Relaxed structures: Im-3m Fe(110) on P63/mmc Tc(0001)

6 cells of Fe(110) on 5 of Tc(0001), with [1-1-1] along [1-100]; the film is strained by −2.3% and −4.3% in the plane and +3.6% along its normal. The learned potential PET-MAD placed the film on the substrate, for up to three pairs of terminations. DFT then relaxed up to 6 Å on each side of the interface, with the rest of the substrate held and the rest of the film rigid, and the same atoms of each slab alone.

The interface (Fe36Tc30), relaxed in r2SCAN+rVV10:
66
Lattice="0 4.7343 0 -6.8333 -2.3671 0 0 0 38.4" pbc="T T F"
Tc -6.828 -0.786 7.453
Tc -4.095 -0.786 7.453
Tc -5.462 1.581 7.453
Tc -2.728 1.581 7.453
Tc -1.361 3.948 7.453
Tc -5.461 -1.572 9.55
Tc -6.828 0.795 9.55
Tc -4.094 0.795 9.55
Tc -1.361 0.795 9.55
Tc -2.728 3.162 9.55
Tc -6.832 -0.791 11.758
Tc -4.099 -0.791 11.758
Tc -5.466 1.576 11.758
Tc -2.732 1.576 11.758
Tc -1.366 3.943 11.758
Tc -5.444 -1.606 13.887
Tc -6.807 0.759 13.895
Tc -4.074 0.759 13.88
Tc -1.35 0.757 13.865
Tc -2.712 3.124 13.896
Tc -4.132 -0.77 16.146
Tc -5.455 1.587 16.13
Tc -0.027 1.584 16.131
Tc -1.37 3.968 16.13
Tc -2.741 1.598 16.155
Tc -5.523 -1.618 18.244
Tc -6.813 0.725 18.212
Tc -2.744 3.222 18.242
Tc -4.043 0.821 18.278
Tc -1.369 0.785 18.321
Fe -4.734 -1.602 20.548
Fe -2.576 -0.08 20.525
Fe -0.209 1.604 20.502
Fe -2.505 2.255 20.51
Fe -0.292 3.998 20.507
Fe -4.888 0.769 20.555
Fe -3.666 -0.822 22.607
Fe -5.956 -0.03 22.603
Fe -1.391 0.76 22.58
Fe -3.67 1.542 22.605
Fe -5.95 2.341 22.601
Fe -1.392 3.127 22.594
Fe -4.807 -1.61 24.66
Fe -2.53 -0.032 24.658
Fe -4.811 0.759 24.66
Fe -0.254 1.546 24.656
Fe -2.53 2.334 24.659
Fe -0.256 3.914 24.658
Fe -3.67 -0.821 26.723
Fe -5.948 -0.032 26.723
Fe -1.392 0.757 26.723
Fe -3.67 1.546 26.723
Fe -5.948 2.335 26.723
Fe -1.392 3.124 26.723
Fe -4.809 -1.61 28.814
Fe -2.531 -0.032 28.814
Fe -4.809 0.757 28.814
Fe -0.254 1.546 28.814
Fe -2.531 2.335 28.814
Fe -0.254 3.913 28.814
Fe -3.67 -0.821 30.905
Fe -5.948 -0.032 30.905
Fe -1.392 0.757 30.905
Fe -3.67 1.546 30.905
Fe -5.948 2.335 30.905
Fe -1.392 3.124 30.905

The strained slab of Im-3m Fe(110) alone (Fe36), relaxed in r2SCAN+rVV10:
36
Lattice="0 4.7343 0 -6.8333 -2.3671 0 0 0 24" pbc="T T F"
Fe -4.803 -1.612 6.829
Fe -2.526 -0.034 6.829
Fe -4.803 0.755 6.829
Fe -0.248 1.544 6.829
Fe -2.526 2.333 6.829
Fe -0.248 3.912 6.829
Fe -3.664 -0.823 8.889
Fe -5.942 -0.034 8.889
Fe -1.387 0.755 8.889
Fe -3.664 1.544 8.889
Fe -5.942 2.333 8.889
Fe -1.387 3.123 8.889
Fe -4.803 -1.612 10.963
Fe -2.526 -0.034 10.963
Fe -4.803 0.755 10.962
Fe -0.248 1.544 10.962
Fe -2.526 2.334 10.963
Fe -0.248 3.912 10.962
Fe -3.664 -0.823 13.046
Fe -5.942 -0.034 13.046
Fe -1.387 0.755 13.046
Fe -3.664 1.544 13.046
Fe -5.942 2.333 13.046
Fe -1.387 3.123 13.046
Fe -4.803 -1.612 15.137
Fe -2.526 -0.034 15.137
Fe -4.803 0.755 15.137
Fe -0.248 1.544 15.137
Fe -2.526 2.333 15.137
Fe -0.248 3.912 15.137
Fe -3.664 -0.823 17.229
Fe -5.942 -0.034 17.229
Fe -1.387 0.755 17.229
Fe -3.664 1.544 17.229
Fe -5.942 2.333 17.229
Fe -1.387 3.123 17.229
